Relaxed surfaces of TbMn4Si2 (Cmmm)

Miller indices refer to the conventional cell with roughly a = 3.9 Å, b = 13.0 Å, c = 3.9 Å. A slab's termination, or an adsorbate's site, needn't be the most stable one. Unless it was free, the lattice is the bulk crystal's, which may come from another functional.

A (010) slab (8 Mn, 4 Si and 2 Tb atoms, net moment 0.8 μB), relaxed in r2SCAN with the first 5 atoms held:
14
Lattice="3.9948 0 0 0 3.9008 0 0 0 28.1953" pbc="T T F"
Mn 1.997 0 12.06
Mn 0 1.95 12.083
Si 1.997 1.95 13.496
Tb 0 0 14.699
Si 1.997 1.95 15.902
Tb 0 1.95 7.962
Si 1.997 0 8.82
Mn 0 0 10.315
Mn 1.997 1.95 10.341
Mn 0 1.95 17.326
Mn 1.997 0 17.355
Mn 1.997 1.95 19.135
Mn 0 0 19.171
Si 1.997 0 20.498

A (010) slab (16 Mn, 8 Si and 4 Tb atoms), relaxed in r2SCAN:
28
Lattice="3.9948 0 0 0 7.8017 0 0 0 29.3984" pbc="T T F"
Tb 0 1.95 7.924
Si 1.997 0.018 8.761
Si 1.997 3.883 8.761
Mn 0 3.947 10.246
Mn 0 7.756 10.246
Mn 1.997 5.851 10.253
Mn 1.997 1.95 10.359
Mn 0 1.95 12.047
Mn 1.997 3.93 12.072
Mn 0 5.851 12.097
Mn 1.997 7.773 12.072
Si 1.997 1.95 13.465
Si 1.997 5.851 13.523
Tb 0 0 14.699
Tb 0 3.901 14.699
Si 1.997 1.95 15.875
Si 1.997 5.851 15.933
Mn 1.997 0.029 17.326
Mn 0 1.95 17.301
Mn 1.997 3.872 17.326
Mn 0 5.851 17.351
Mn 1.997 5.851 19.039
Mn 1.997 1.95 19.145
Mn 0 0.046 19.152
Mn 0 3.855 19.152
Si 1.997 3.919 20.637
Si 1.997 7.784 20.637
Tb 0 5.851 21.474

A (140) slab (40 Mn, 20 Si and 10 Tb atoms), relaxed in r2SCAN:
70
Lattice="3.9008 0 0 0 21.2569 0 0 0 27.254" pbc="T T F"
Mn 0 6.123 7.674
Mn 1.95 16.752 7.674
Mn 0 3.471 7.826
Si 0 8.56 7.835
Mn 1.95 14.1 7.826
Si 1.95 19.188 7.835
Tb 1.95 10.62 8.424
Tb 0 21.249 8.424
Si 1.95 2.215 8.681
Si 0 12.844 8.681
Mn 1.95 4.729 9.004
Mn 1.95 7.457 8.98
Mn 0 15.358 9.004
Mn 0 18.086 8.98
Mn 0 6.241 10.346
Mn 0 8.899 10.313
Mn 1.95 16.869 10.346
Mn 1.95 19.528 10.313
Si 1.95 0.713 10.577
Si 0 11.341 10.577
Tb 0 2.983 11.008
Tb 1.95 13.612 11.008
Si 1.95 5.288 11.403
Si 0 15.917 11.403
Mn 1.95 7.731 11.662
Mn 1.95 10.392 11.662
Mn 0 18.359 11.662
Mn 0 21.021 11.662
Mn 1.95 1.273 12.96
Mn 0 9.251 12.959
Mn 0 11.902 12.96
Mn 1.95 19.88 12.959
Si 1.95 3.708 13.218
Si 0 14.336 13.218
Tb 0 6.006 13.627
Tb 1.95 16.635 13.627
Si 1.95 8.304 14.036
Si 0 18.933 14.036
Mn 0 0.11 14.294
Mn 0 2.761 14.295
Mn 1.95 10.739 14.294
Mn 1.95 13.389 14.295
Mn 1.95 1.62 15.592
Mn 1.95 4.281 15.592
Mn 0 12.248 15.592
Mn 0 14.91 15.592
Si 1.95 6.724 15.851
Si 0 17.352 15.851
Tb 0 9.029 16.246
Tb 1.95 19.657 16.246
Si 0 0.671 16.677
Si 1.95 11.299 16.677
Mn 0 3.113 16.941
Mn 0 5.771 16.908
Mn 1.95 13.741 16.941
Mn 1.95 16.4 16.908
Mn 1.95 4.555 18.274
Mn 1.95 7.283 18.25
Mn 0 15.183 18.274
Mn 0 17.911 18.25
Si 1.95 9.797 18.573
Si 0 20.425 18.573
Tb 1.95 1.392 18.83
Tb 0 12.02 18.83
Si 0 3.453 19.419
Mn 0 8.541 19.428
Si 1.95 14.081 19.419
Mn 1.95 19.169 19.428
Mn 0 5.889 19.58
Mn 1.95 16.517 19.58
